Relaxed structures: R3m InGaZnO4(11-20) on R-3m Sb2Te3(0001)

2 cells of InGaZnO4(11-20) on 6 of Sb2Te3(0001), with [1-10-1] along [1-210]; the film is strained by +0.1% and −3.1% in the plane and +1.9% along its normal. The learned potential PET-MAD placed the film on the substrate, for up to three pairs of terminations. DFT then relaxed up to 6 Å on each side of the interface, with the rest of the substrate held and the rest of the film rigid, and the same atoms of each slab alone.

The interface (22 Ga, 22 In, 88 O, 36 Sb, 54 Te and 22 Zn atoms), relaxed in r2SCAN+rVV10:
244
Lattice="-8.5641 0 0 2.141 -11.1251 0 0 0 61.44" pbc="T T F"
Te -4.277 -7.417 6.82
Te 0.005 -7.417 6.82
Te -6.418 -3.708 6.82
Te -2.136 -3.708 6.82
Te -8.559 0 6.82
Te -4.277 0 6.82
Sb -4.278 -9.886 8.511
Sb 0.004 -9.886 8.511
Sb -6.419 -6.177 8.511
Sb -2.137 -6.177 8.511
Sb -4.278 -2.469 8.511
Sb 0.004 -2.469 8.511
Te -6.421 -8.651 10.483
Te -2.139 -8.651 10.483
Te -4.28 -4.942 10.483
Te 0.002 -4.942 10.483
Te -6.421 -1.234 10.483
Te -2.139 -1.234 10.483
Sb -4.282 -7.417 12.451
Sb 0 -7.417 12.451
Sb -6.423 -3.708 12.451
Sb -2.141 -3.708 12.451
Sb -4.282 0 12.451
Sb 0 0 12.451
Te -4.282 -9.889 14.152
Te 0 -9.889 14.152
Te -6.423 -6.181 14.152
Te -2.141 -6.181 14.152
Te -4.282 -2.472 14.152
Te 0 -2.472 14.152
Te -6.423 -8.653 17.181
Te -2.141 -8.653 17.181
Te -4.282 -4.944 17.181
Te 0 -4.944 17.181
Te -6.423 -1.236 17.181
Te -2.141 -1.236 17.181
Sb -4.282 -7.417 18.882
Sb 0 -7.417 18.882
Sb -6.423 -3.708 18.882
Sb -2.141 -3.708 18.882
Sb -4.282 0 18.882
Sb 0 0 18.882
Te -4.282 -9.889 20.856
Te 0 -9.889 20.856
Te -6.423 -6.181 20.856
Te -2.141 -6.181 20.856
Te -4.282 -2.472 20.856
Te 0 -2.472 20.856
Sb -6.423 -8.653 22.83
Sb -2.141 -8.653 22.83
Sb -4.282 -4.944 22.83
Sb 0 -4.944 22.83
Sb -6.423 -1.236 22.83
Sb -2.141 -1.236 22.83
Te -4.282 -7.417 24.531
Te 0 -7.417 24.531
Te -6.423 -3.708 24.531
Te -2.141 -3.708 24.531
Te -4.282 0 24.531
Te 0 0 24.531
Te -4.282 -9.889 27.56
Te 0 -9.889 27.56
Te -6.423 -6.181 27.56
Te -2.141 -6.181 27.56
Te -4.282 -2.472 27.56
Te 0 -2.472 27.56
Sb -6.423 -8.653 29.261
Sb -2.141 -8.653 29.261
Sb -4.282 -4.944 29.261
Sb 0 -4.944 29.261
Sb -6.423 -1.236 29.261
Sb -2.141 -1.236 29.261
Te -6.421 -11.12 31.215
Te -4.29 -7.444 31.212
Te 0.003 -7.43 31.245
Te -6.4 -3.711 31.227
Te -2.149 -11.113 31.254
Te -2.14 -3.704 31.269
Sb -2.163 -6.107 33.138
Sb -6.509 -6.221 33.152
Sb -0.01 -2.41 33.187
Sb -4.302 -9.893 33.308
Sb -0.049 -9.914 33.289
Sb -4.378 -2.423 33.283
Te -0.028 -4.932 34.802
Te -2.149 -8.673 34.944
Te -4.298 -4.94 34.856
Te -2.107 -1.283 34.912
Te -6.462 -8.618 34.954
Te -6.438 -1.223 35.03
O -6.372 -11.111 37.562
O -2.408 -6.354 37.586
O -7.433 -5.539 37.625
O -3.531 -0.75 37.592
O -0.202 -9.501 37.732
O -4.048 -8.742 37.68
O -1.299 -3.943 37.735
O -5.098 -3.166 37.678
In -2.475 -10.091 37.791
Zn -5.836 -9.296 37.844
In -3.525 -4.548 37.792
Ga -1.771 -0.147 37.821
Ga -0.693 -5.712 37.861
Zn -6.841 -3.766 37.949
O -6.717 -8.3 39.264
In -3.373 -7.411 39.286
Zn -6.598 -6.32 39.298
O -4.705 -5.745 39.255
O -7.8 -2.723 39.264
In -4.452 -1.838 39.291
Zn -7.686 -0.73 39.261
O -5.792 -0.178 39.265
Ga -0.084 -8.607 39.364
O -0.406 -6.748 39.439
Ga -1.165 -3.032 39.361
O -1.494 -1.172 39.41
O -1.971 -8.986 39.552
O -3.048 -3.415 39.554
O -6.185 -11.059 40.999
O 0.18 -9.514 41.048
Zn -6.096 -9.069 41.046
O -4.241 -8.491 41.035
O -2.534 -6.234 41.02
O -7.25 -5.484 41.007
O -0.891 -3.947 41.044
Zn -7.172 -3.496 41.05
O -5.313 -2.93 41.034
O -3.605 -0.674 41.021
In -2.907 -10.186 41.054
Ga -0.645 -5.834 41.067
In -3.975 -4.623 41.054
Ga -1.716 -0.274 41.059
O -1.984 -9.047 42.717
Ga -0.109 -8.623 42.717
O -6.763 -8.239 42.717
In -3.368 -7.383 42.717
O -0.452 -6.744 42.717
Zn -6.626 -6.267 42.717
O -4.742 -5.731 42.717
O -3.054 -3.485 42.717
Ga -1.179 -3.06 42.717
O -7.834 -2.676 42.717
In -4.439 -1.82 42.717
O -1.522 -1.182 42.717
Zn -7.696 -0.705 42.717
O -5.812 -0.168 42.717
O -6.228 -11.02 44.404
In -2.833 -10.164 44.403
O 0.083 -9.525 44.403
Zn -6.09 -9.049 44.403
O -4.207 -8.512 44.403
O -2.519 -6.266 44.403
Ga -0.644 -5.841 44.403
O -7.298 -5.457 44.404
In -3.904 -4.601 44.403
O -0.987 -3.963 44.403
Zn -7.161 -3.486 44.403
O -5.277 -2.95 44.403
O -3.589 -0.704 44.403
Ga -1.714 -0.279 44.403
O -1.984 -9.047 46.09
Ga -0.109 -8.623 46.089
O -6.763 -8.239 46.09
In -3.368 -7.383 46.09
O -0.452 -6.744 46.089
Zn -6.626 -6.267 46.089
O -4.742 -5.731 46.089
O -3.054 -3.485 46.09
Ga -1.179 -3.06 46.089
O -7.834 -2.676 46.09
In -4.439 -1.82 46.09
O -1.522 -1.182 46.089
Zn -7.696 -0.705 46.089
O -5.812 -0.168 46.089
O -6.228 -11.02 47.776
In -2.833 -10.164 47.776
O 0.083 -9.525 47.775
Zn -6.09 -9.049 47.776
O -4.207 -8.512 47.775
O -2.519 -6.266 47.776
Ga -0.644 -5.841 47.775
O -7.298 -5.457 47.776
In -3.904 -4.601 47.776
O -0.987 -3.963 47.775
Zn -7.161 -3.486 47.776
O -5.277 -2.95 47.775
O -3.589 -0.704 47.776
Ga -1.714 -0.279 47.775
O -1.984 -9.047 49.462
Ga -0.109 -8.623 49.461
O -6.763 -8.239 49.462
In -3.368 -7.383 49.462
O -0.452 -6.744 49.461
Zn -6.626 -6.267 49.462
O -4.742 -5.731 49.462
O -3.054 -3.485 49.462
Ga -1.179 -3.06 49.461
O -7.834 -2.676 49.462
In -4.439 -1.82 49.462
O -1.522 -1.182 49.461
Zn -7.696 -0.705 49.462
O -5.812 -0.168 49.462
In -2.909 -10.186 51.121
O 0.193 -9.508 51.134
Zn -6.109 -9.066 51.133
O -4.248 -8.497 51.147
Ga -0.644 -5.834 51.116
In -3.979 -4.623 51.121
O -0.878 -3.946 51.134
Zn -7.179 -3.503 51.133
O -5.318 -2.934 51.147
Ga -1.715 -0.272 51.116
O -6.176 -11.057 51.179
O -2.535 -6.23 51.157
O -7.247 -5.494 51.179
O -3.605 -0.667 51.157
O -1.971 -8.964 52.592
O -3.041 -3.401 52.592
Ga -0.086 -8.592 52.821
O -0.418 -6.734 52.758
Ga -1.156 -3.03 52.821
O -1.489 -1.171 52.758
O -6.718 -8.3 52.932
In -3.365 -7.407 52.906
Zn -6.628 -6.31 52.916
O -4.716 -5.765 52.909
O -7.788 -2.737 52.932
In -4.436 -1.844 52.906
Zn -7.698 -0.747 52.916
O -5.786 -0.202 52.909
Zn -5.761 -9.339 54.26
Ga -0.706 -5.685 54.343
Zn -6.832 -3.777 54.26
Ga -1.776 -0.122 54.343
In -2.442 -10.107 54.355
In -3.512 -4.544 54.355
O -0.256 -9.484 54.453
O -3.999 -8.772 54.516
O -1.326 -3.921 54.453
O -5.07 -3.209 54.516
O -6.392 -11.087 54.596
O -2.432 -6.319 54.62
O -7.463 -5.524 54.596
O -3.503 -0.756 54.62

The strained slab of R3m InGaZnO4(11-20) alone (22 Ga, 22 In, 88 O and 22 Zn atoms), relaxed in r2SCAN+rVV10:
154
Lattice="-8.5641 0 0 2.141 -11.1251 0 0 0 30.24" pbc="T T F"
O -6.391 -11.097 6.611
O -2.432 -6.329 6.599
O -7.462 -5.534 6.611
O -3.503 -0.766 6.599
O -4 -8.779 6.692
O -5.071 -3.216 6.692
O -0.246 -9.501 6.764
O -1.317 -3.938 6.764
In -2.441 -10.111 6.86
Zn -5.762 -9.346 6.948
Ga -0.704 -5.698 6.868
In -3.512 -4.549 6.86
Zn -6.832 -3.783 6.948
Ga -1.774 -0.136 6.868
O -6.717 -8.302 8.279
In -3.369 -7.416 8.308
Zn -6.619 -6.314 8.292
O -4.715 -5.765 8.295
O -7.788 -2.74 8.279
In -4.439 -1.853 8.308
Zn -7.69 -0.751 8.292
O -5.785 -0.202 8.295
Ga -0.085 -8.601 8.39
Ga -1.156 -3.039 8.39
O -0.417 -6.745 8.451
O -1.488 -1.182 8.451
O -1.97 -8.979 8.615
O -3.041 -3.417 8.615
O -6.179 -11.063 10.029
O -2.534 -6.239 10.05
O -7.25 -5.5 10.029
O -3.605 -0.676 10.05
In -2.914 -10.195 10.09
O 0.191 -9.516 10.075
Zn -6.103 -9.071 10.075
O -4.246 -8.499 10.061
Ga -0.644 -5.842 10.091
In -3.984 -4.633 10.09
O -0.879 -3.953 10.075
Zn -7.173 -3.508 10.075
O -5.316 -2.936 10.061
Ga -1.715 -0.279 10.091
O -1.983 -9.055 11.747
Ga -0.109 -8.63 11.747
O -6.763 -8.246 11.747
In -3.368 -7.391 11.747
O -0.452 -6.752 11.747
Zn -6.626 -6.275 11.747
O -4.742 -5.739 11.747
O -3.054 -3.493 11.747
Ga -1.179 -3.068 11.747
O -7.834 -2.684 11.747
In -4.439 -1.828 11.747
O -1.522 -1.189 11.747
Zn -7.696 -0.713 11.747
O -5.812 -0.176 11.747
O -6.228 -11.028 13.434
In -2.833 -10.172 13.434
O 0.083 -9.533 13.433
Zn -6.09 -9.056 13.433
O -4.207 -8.52 13.433
O -2.519 -6.274 13.434
Ga -0.644 -5.849 13.433
O -7.298 -5.465 13.434
In -3.903 -4.609 13.434
O -0.987 -3.971 13.433
Zn -7.161 -3.494 13.433
O -5.277 -2.957 13.433
O -3.589 -0.711 13.434
Ga -1.714 -0.287 13.433
O -1.983 -9.055 15.12
Ga -0.109 -8.63 15.119
O -6.763 -8.246 15.12
In -3.368 -7.391 15.12
O -0.452 -6.752 15.119
Zn -6.626 -6.275 15.12
O -4.742 -5.739 15.119
O -3.054 -3.493 15.12
Ga -1.179 -3.068 15.119
O -7.834 -2.684 15.12
In -4.439 -1.828 15.12
O -1.522 -1.189 15.119
Zn -7.696 -0.713 15.12
O -5.812 -0.176 15.119
O -6.228 -11.028 16.806
In -2.833 -10.172 16.806
O 0.083 -9.533 16.805
Zn -6.09 -9.056 16.806
O -4.207 -8.52 16.806
O -2.519 -6.274 16.806
Ga -0.644 -5.849 16.805
O -7.298 -5.465 16.806
In -3.903 -4.609 16.806
O -0.987 -3.971 16.805
Zn -7.161 -3.494 16.806
O -5.277 -2.957 16.806
O -3.589 -0.711 16.806
Ga -1.714 -0.287 16.805
O -1.983 -9.055 18.492
Ga -0.109 -8.63 18.491
O -6.763 -8.246 18.492
In -3.368 -7.391 18.492
O -0.452 -6.752 18.491
Zn -6.626 -6.275 18.492
O -4.742 -5.739 18.492
O -3.054 -3.493 18.492
Ga -1.179 -3.068 18.491
O -7.834 -2.684 18.492
In -4.439 -1.828 18.492
O -1.522 -1.19 18.491
Zn -7.696 -0.713 18.492
O -5.812 -0.176 18.492
Ga -0.644 -5.842 20.146
Ga -1.715 -0.28 20.146
O -6.176 -11.065 20.209
In -2.908 -10.194 20.151
O 0.193 -9.516 20.164
Zn -6.109 -9.073 20.163
O -4.248 -8.505 20.177
O -2.535 -6.238 20.188
O -7.247 -5.502 20.209
In -3.979 -4.631 20.151
O -0.878 -3.954 20.164
Zn -7.179 -3.511 20.163
O -5.318 -2.942 20.177
O -3.605 -0.675 20.188
O -1.971 -8.972 21.623
O -3.041 -3.409 21.623
O -0.418 -6.742 21.788
O -1.489 -1.179 21.788
Ga -0.085 -8.6 21.851
In -3.365 -7.415 21.936
Zn -6.628 -6.318 21.946
O -4.716 -5.772 21.939
Ga -1.156 -3.037 21.851
In -4.436 -1.852 21.936
Zn -7.698 -0.755 21.946
O -5.786 -0.21 21.939
O -6.718 -8.307 21.962
O -7.788 -2.745 21.962
Zn -5.761 -9.347 23.29
Zn -6.832 -3.785 23.29
In -2.442 -10.114 23.385
Ga -0.705 -5.693 23.373
In -3.512 -4.552 23.385
Ga -1.776 -0.13 23.373
O -0.256 -9.492 23.483
O -3.999 -8.78 23.546
O -1.326 -3.929 23.483
O -5.07 -3.217 23.546
O -6.392 -11.095 23.627
O -7.463 -5.532 23.627
O -2.432 -6.326 23.65
O -3.502 -0.764 23.65
